Relaxed structures from a DFT study of Hf on Si's site next to N on O's site in SiO2 (P3221)

They can include metastable forms, forms that only their symmetry keeps from distorting, and reference structures, such as a clean host or a free molecule. Many lattices were held, and may come from another functional. Learned potentials proposed many of the starting structures, and made any amorphous part.

A supercell with the defect (1 Hf, 1 N, 47 O and 23 Si atoms, charge +2, net moment 1 μB), relaxed in r2SCAN:
72
Lattice="0 -8.5203 -5.416 0 8.5203 -5.416 9.8384 0 -5.416" pbc="T T T"
O 8.219 0.808 -14.068
O 6.421 -1.061 -13.513
O 8.983 3.126 -13.257
Si 7.324 0.105 -12.879
Si 9.296 -4.346 -12.398
O 6.34 1.163 -12.142
O 8.433 -3.078 -12.022
O 8.864 5.355 -11.983
O 8.317 -0.49 -11.745
O 5.892 3.61 -11.474
O 2.873 -0.717 -11.366
Si 8.565 -1.854 -10.935
Si 6.307 2.154 -10.858
Si 3.506 -2.06 -10.712
Si 8.599 6.326 -10.735
O 7.768 2.276 -10.221
O 3.053 2.818 -10.22
O 7.575 -5.564 -10.133
O 4.936 -1.684 -10.061
O 7.5 -2.152 -9.784
O 7.497 5.69 -9.755
O 5.281 1.682 -9.693
O 2.613 -2.701 -9.494
Si 8.62 -6.234 -9.134
Si 6.14 6.214 -9.079
Si 6.102 -2.063 -9.021
Si 8.733 1.882 -9.001
Si 3.827 2.016 -9.044
Si 1.217 -2.444 -8.737
O 3.069 0.662 -8.579
O 5.789 -3.534 -8.377
O 8.342 0.501 -8.27
O 5.457 4.985 -8.315
O 8.606 3.089 -7.899
O 4.016 -5.509 -7.833
O 1.3 -1.179 -7.758
O 6.235 -1.022 -7.794
O 3.838 3 -7.763
O 0.908 -3.809 -7.714
Si 2.321 -0.006 -7.309
Si 5.016 -4.3 -7.237
Si 0.051 4.279 -7.163
Si 4.598 4.285 -7.154
Si 7.322 -0.026 -7.118
O 1.797 -7.024 -6.994
O 3.777 -3.413 -6.558
Hf 2.319 -5.24 -6.467
O 1.468 1.082 -6.493
O 6.546 1.269 -6.543
O 3.606 5.358 -6.474
O 3.42 -0.72 -6.356
O 0.974 3.627 -6.008
O 5.575 3.726 -6.004
O 8.147 -0.758 -5.923
N 0.328 -5.164 -5.649
Si 3.758 -2.051 -5.539
Si 1.404 2.213 -5.351
Si 6.245 2.392 -5.441
O 0.191 -1.872 -4.864
O 5.193 -1.845 -4.892
O 0.164 -6.123 -4.745
O 2.852 2.355 -4.632
O 2.649 -2.481 -4.467
O 0.087 6.372 -4.399
O 5.385 1.702 -4.264
O 0.386 1.798 -4.17
Si 1.256 -2.187 -3.694
Si 3.947 1.794 -3.603
O 0.928 -3.553 -2.909
O 3.626 0.377 -2.912
O 1.359 -0.942 -2.678
Si 2.392 0.016 -1.894

A supercell with the defect (1 Hf, 1 N, 47 O and 23 Si atoms, charge +2, net moment 1 μB), relaxed in HSE06:
72
Lattice="0 -8.5203 -5.416 0 8.5203 -5.416 9.8384 0 -5.416" pbc="T T T"
O 8.237 0.822 -14.058
O 6.449 -1.053 -13.541
O 9.018 3.14 -13.275
Si 7.341 0.104 -12.885
Si 9.3 -4.345 -12.401
O 6.352 1.148 -12.142
O 8.437 -3.087 -12.008
O 8.896 5.347 -11.972
O 8.325 -0.503 -11.756
O 5.892 3.591 -11.486
O 2.863 -0.737 -11.373
Si 8.551 -1.858 -10.933
Si 6.297 2.139 -10.864
Si 3.495 -2.07 -10.704
Si 8.598 6.317 -10.736
O 7.744 2.262 -10.205
O 3.033 2.835 -10.215
O 7.568 -5.561 -10.111
O 4.902 -1.676 -10.024
O 7.463 -2.142 -9.808
O 7.47 5.681 -9.791
O 5.252 1.673 -9.72
O 2.582 -2.711 -9.508
Si 8.629 -6.227 -9.134
Si 3.816 2.029 -9.053
Si 6.137 6.222 -9.089
Si 6.089 -2.052 -9.012
Si 8.727 1.889 -8.999
Si 1.206 -2.443 -8.73
O 3.049 0.687 -8.581
O 5.789 -3.518 -8.358
O 8.357 0.513 -8.256
O 5.461 5.009 -8.303
O 8.61 3.104 -7.912
O 4.016 -5.503 -7.834
O 1.309 -1.175 -7.764
O 6.252 -1.009 -7.795
O 3.86 3.009 -7.776
O 0.907 -3.801 -7.702
Si 2.326 -0.004 -7.315
Si 5.017 -4.301 -7.234
Si 0.081 4.282 -7.164
Si 4.615 4.286 -7.153
Si 7.34 -0.025 -7.113
O 1.819 -7.027 -6.986
O 3.782 -3.42 -6.551
Hf 2.32 -5.247 -6.468
O 1.48 1.063 -6.471
O 6.571 1.263 -6.523
O 3.627 5.345 -6.453
O 3.439 -0.73 -6.392
O 0.997 3.612 -6.02
O 5.597 3.715 -6.019
O 8.163 -0.769 -5.931
N 0.324 -5.186 -5.666
Si 3.751 -2.048 -5.551
Si 6.252 2.389 -5.435
Si 1.406 2.205 -5.346
O 5.17 -1.836 -4.882
O 0.151 -6.127 -4.771
O 0.159 -1.875 -4.834
O 2.841 2.344 -4.61
O 2.622 -2.46 -4.502
O 0.054 6.37 -4.363
O 5.375 1.708 -4.271
O 0.371 1.81 -4.18
Si 1.252 -2.171 -3.695
Si 3.948 1.794 -3.595
O 0.959 -3.531 -2.892
O 3.646 0.382 -2.895
O 1.373 -0.921 -2.695
Si 2.405 0.016 -1.892

A supercell with the defect (1 Hf, 1 N, 47 O and 23 Si atoms, charge +2, net moment 1 μB), relaxed in PBEsol:
72
Lattice="0 -8.5203 -5.416 0 8.5203 -5.416 9.8384 0 -5.416" pbc="T T T"
O 8.205 0.791 -14.091
O 6.396 -1.073 -13.494
O 8.969 3.105 -13.236
Si 7.311 0.105 -12.882
Si 9.293 -4.359 -12.375
O 6.319 1.176 -12.156
O 8.419 -3.075 -12.027
O 8.834 5.368 -12.007
O 8.319 -0.471 -11.741
O 5.899 3.631 -11.453
O 2.864 -0.701 -11.343
Si 8.579 -1.847 -10.939
Si 6.304 2.157 -10.855
Si 3.507 -2.057 -10.71
Si 8.598 6.329 -10.733
O 7.593 -5.544 -10.162
O 7.781 2.273 -10.231
O 3.055 2.834 -10.227
O 4.963 -1.684 -10.094
O 7.539 -2.147 -9.755
O 5.283 1.669 -9.683
O 7.522 5.672 -9.722
O 2.642 -2.707 -9.465
Si 8.613 -6.238 -9.137
Si 6.141 6.203 -9.08
Si 6.113 -2.066 -9.026
Si 8.735 1.874 -8.993
Si 3.816 2.012 -9.047
Si 1.223 -2.451 -8.732
O 3.051 0.647 -8.603
O 5.804 -3.551 -8.394
O 8.348 0.477 -8.272
O 5.432 4.964 -8.34
O 8.584 3.081 -7.885
O 4.02 -5.515 -7.829
O 6.208 -1.026 -7.785
O 0.911 -3.821 -7.707
O 1.274 -1.182 -7.743
O 3.813 2.978 -7.742
Si 2.305 -0.001 -7.31
Si 5.021 -4.298 -7.237
Si 0.038 4.282 -7.162
Si 4.575 4.283 -7.156
Si 7.308 -0.026 -7.117
O 1.809 -7.01 -7.005
O 3.766 -3.403 -6.574
O 6.525 1.287 -6.571
Hf 2.322 -5.223 -6.478
O 1.441 1.102 -6.51
O 3.57 5.367 -6.491
O 3.415 -0.697 -6.343
O 0.965 3.653 -5.985
O 5.56 3.751 -5.987
O 8.128 -0.743 -5.899
N 0.347 -5.177 -5.642
Si 3.766 -2.043 -5.538
Si 6.241 2.404 -5.448
Si 1.404 2.223 -5.348
O 0.227 -1.862 -4.897
O 5.227 -1.84 -4.925
O 0.184 -6.118 -4.727
O 2.869 2.361 -4.647
O 2.682 -2.487 -4.436
O 0.117 6.373 -4.43
O 5.408 1.692 -4.252
O 0.403 1.793 -4.147
Si 1.264 -2.189 -3.694
Si 3.953 1.784 -3.602
O 0.919 -3.571 -2.927
O 3.635 0.352 -2.921
O 1.339 -0.945 -2.663
Si 2.392 0.016 -1.892

A supercell with the defect (1 Hf, 1 N, 47 O and 23 Si atoms, charge +2, net moment 1 μB), relaxed in RPBE:
72
Lattice="0 -8.5203 -5.416 0 8.5203 -5.416 9.8384 0 -5.416" pbc="T T T"
O 8.214 0.738 -14.081
O 6.365 -1.101 -13.433
O 8.939 3.069 -13.209
Si 7.301 0.088 -12.853
Si 9.837 4.276 -12.581
Si 9.28 -4.343 -12.401
O 6.302 1.181 -12.158
O 8.407 -3.062 -12.024
O 8.79 5.383 -12.037
O 8.309 -0.457 -11.687
O 5.888 3.65 -11.447
O 2.886 -0.676 -11.319
Si 8.6 -1.849 -10.913
Si 6.311 2.172 -10.857
Si 8.625 6.365 -10.757
Si 3.547 -2.046 -10.723
O 7.806 2.313 -10.269
O 3.068 2.811 -10.209
O 7.559 -5.568 -10.12
O 5.028 -1.68 -10.143
O 7.6 -2.181 -9.695
O 5.32 1.665 -9.658
O 7.585 5.723 -9.689
O 2.697 -2.71 -9.464
Si 8.599 -6.275 -9.121
Si 6.167 6.195 -9.065
Si 6.137 -2.078 -9.027
Si 8.731 1.882 -9.014
Si 3.842 1.996 -9.027
Si 1.25 -2.442 -8.771
O 3.088 0.616 -8.589
O 5.794 -3.566 -8.409
O 5.484 4.911 -8.36
O 8.325 0.477 -8.314
O 8.558 3.086 -7.894
O 4.006 -5.521 -7.833
O 0.896 -3.82 -7.751
O 1.272 -1.182 -7.76
O 6.191 -1.032 -7.778
O 3.814 2.969 -7.721
Si 2.298 0 -7.301
Si 5.004 -4.29 -7.238
Si 4.591 4.284 -7.161
Si 7.297 -0.012 -7.135
O 1.749 -7.033 -6.982
O 3.757 -3.381 -6.567
O 6.502 1.305 -6.601
Hf 2.305 -5.25 -6.455
O 1.409 1.127 -6.549
O 3.586 5.401 -6.537
O 3.384 -0.673 -6.279
O 0.933 3.682 -5.967
O 5.549 3.767 -5.955
O 8.152 -0.697 -5.914
N 0.314 -5.16 -5.636
Si 3.774 -2.032 -5.503
Si 1.388 2.236 -5.364
Si 6.218 2.394 -5.443
O 0.276 -1.858 -4.917
O 5.255 -1.836 -4.917
O 0.163 -6.146 -4.739
O 2.864 2.383 -4.675
O 0.191 6.41 -4.517
O 2.723 -2.49 -4.364
O 5.378 1.636 -4.273
O 0.41 1.779 -4.146
Si 1.268 -2.21 -3.674
Si 3.926 1.773 -3.618
O 0.889 -3.614 -2.953
O 3.576 0.341 -2.939
O 1.293 -0.991 -2.599
Si 2.358 0.001 -1.873
